Relaxed surfaces of LaVO3 (Pnma)

Miller indices refer to the conventional cell with roughly a = 5.6 Å, b = 7.8 Å, c = 5.5 Å. A slab's termination, or an adsorbate's site, needn't be the most stable one. Unless it was free, the lattice is the bulk crystal's, which may come from another functional.

A (100) slab (8 La, 24 O and 8 V atoms), relaxed in r2SCAN:
40
Lattice="5.5404 0 0 0 7.9418 0 0 0 26.2652" pbc="T T F"
O 4.52 4.083 8.05
O 4.521 7.83 8.051
La 5.448 1.985 8.881
O 2.473 5.957 8.916
V 2.931 4.04 8.993
V 2.93 7.873 8.993
O 3.042 1.986 9.062
La 0.024 5.956 9.132
O 1.162 0.25 10.035
O 1.161 3.722 10.035
O 3.856 4.237 10.702
O 3.856 7.677 10.702
La 2.656 1.986 11.526
O 5.161 1.985 11.73
V 5.508 3.981 11.728
O 0.319 5.956 11.659
V 5.508 7.931 11.728
La 2.744 5.957 11.977
O 1.56 0.27 12.854
O 1.56 3.701 12.855
O 4.33 4.241 13.411
O 4.33 7.672 13.411
La 5.514 1.985 14.288
V 2.738 0.01 14.537
V 2.737 3.961 14.537
O 2.391 5.956 14.535
O 3.089 1.985 14.607
La 5.426 5.956 14.739
O 1.086 0.265 15.563
O 1.086 3.705 15.563
O 3.931 4.22 16.23
O 3.932 7.692 16.23
La 2.795 1.985 17.133
O 0.272 5.956 17.204
V 0.16 0.069 17.272
O 5.244 1.985 17.349
V 0.16 3.902 17.272
La 2.678 5.956 17.384
O 1.751 0.112 18.214
O 1.75 3.859 18.215

A (001) slab (8 La, 24 O and 8 V atoms), relaxed in r2SCAN:
40
Lattice="5.4697 0 0 0 7.9418 0 0 0 26.4073" pbc="T T F"
O 4.477 0.046 8.124
O 4.477 3.924 8.124
O 2.657 5.956 8.825
La 0.015 1.985 9.046
V 2.865 4.022 9.057
La 5.368 5.956 9.106
V 2.865 7.891 9.057
O 2.713 1.985 9.243
O 1.165 4.118 10.213
O 1.165 7.795 10.213
O 3.843 4.272 10.736
O 3.842 7.641 10.737
O 5.291 1.985 11.397
V 5.455 0.027 11.817
La 2.798 1.985 11.767
V 5.455 3.944 11.817
La 2.562 5.956 11.837
O 0.094 5.956 12.137
O 1.532 0.318 13.004
O 1.532 3.653 13.004
O 4.267 0.318 13.403
O 4.267 3.653 13.403
O 2.829 5.956 14.27
V 2.72 0.027 14.59
La 0.063 1.985 14.64
V 2.72 3.944 14.59
La 5.297 5.956 14.57
O 2.556 1.985 15.01
O 1.108 4.272 15.671
O 1.108 7.641 15.671
O 3.9 4.118 16.194
O 3.9 7.795 16.195
O 5.448 1.985 17.164
La 2.633 5.956 17.301
La 2.75 1.985 17.361
V 0.13 4.022 17.35
V 0.13 7.891 17.35
O 5.391 5.956 17.582
O 1.742 0.046 18.283
O 1.742 3.924 18.283

A (010) slab (8 La, 24 O and 8 V atoms, net moment 1.3 μB), relaxed in r2SCAN with the first 14 atoms held:
40
Lattice="5.5404 0 0 0 5.4697 0 0 0 29.8539" pbc="T T F"
O 1.228 1.21 13.461
O 1.542 3.945 13.461
V 2.77 0 13.776
V 0 2.735 13.776
O 3.999 1.524 14.092
O 4.312 4.259 14.092
La 5.525 0.138 15.762
O 0.403 2.672 15.762
La 2.786 2.873 15.762
O 2.367 5.407 15.762
O 3.999 1.524 17.432
O 4.312 4.259 17.432
V 2.77 0 17.747
V 0 2.735 17.747
O 0.362 2.644 7.674
O 2.409 5.379 7.674
La 0.105 0.248 7.998
La 2.665 2.983 7.998
O 3.91 1.631 9.454
O 4.401 4.366 9.454
V 2.796 0.028 9.768
V 5.515 2.763 9.768
O 1.11 1.101 10.019
O 1.661 3.836 10.019
O 3.164 0.082 11.777
La 2.765 2.579 11.83
O 5.146 2.816 11.777
La 0.006 5.314 11.83
O 1.217 1.197 18.014
O 1.554 3.932 18.014
O 3.097 0.015 19.693
O 5.213 2.75 19.693
La 2.744 2.687 19.856
La 0.027 5.422 19.856
O 1.384 1.342 21.403
O 1.386 4.077 21.403
V 5.466 2.705 21.583
V 2.844 5.44 21.583
O 4.166 1.336 21.729
O 4.145 4.07 21.729
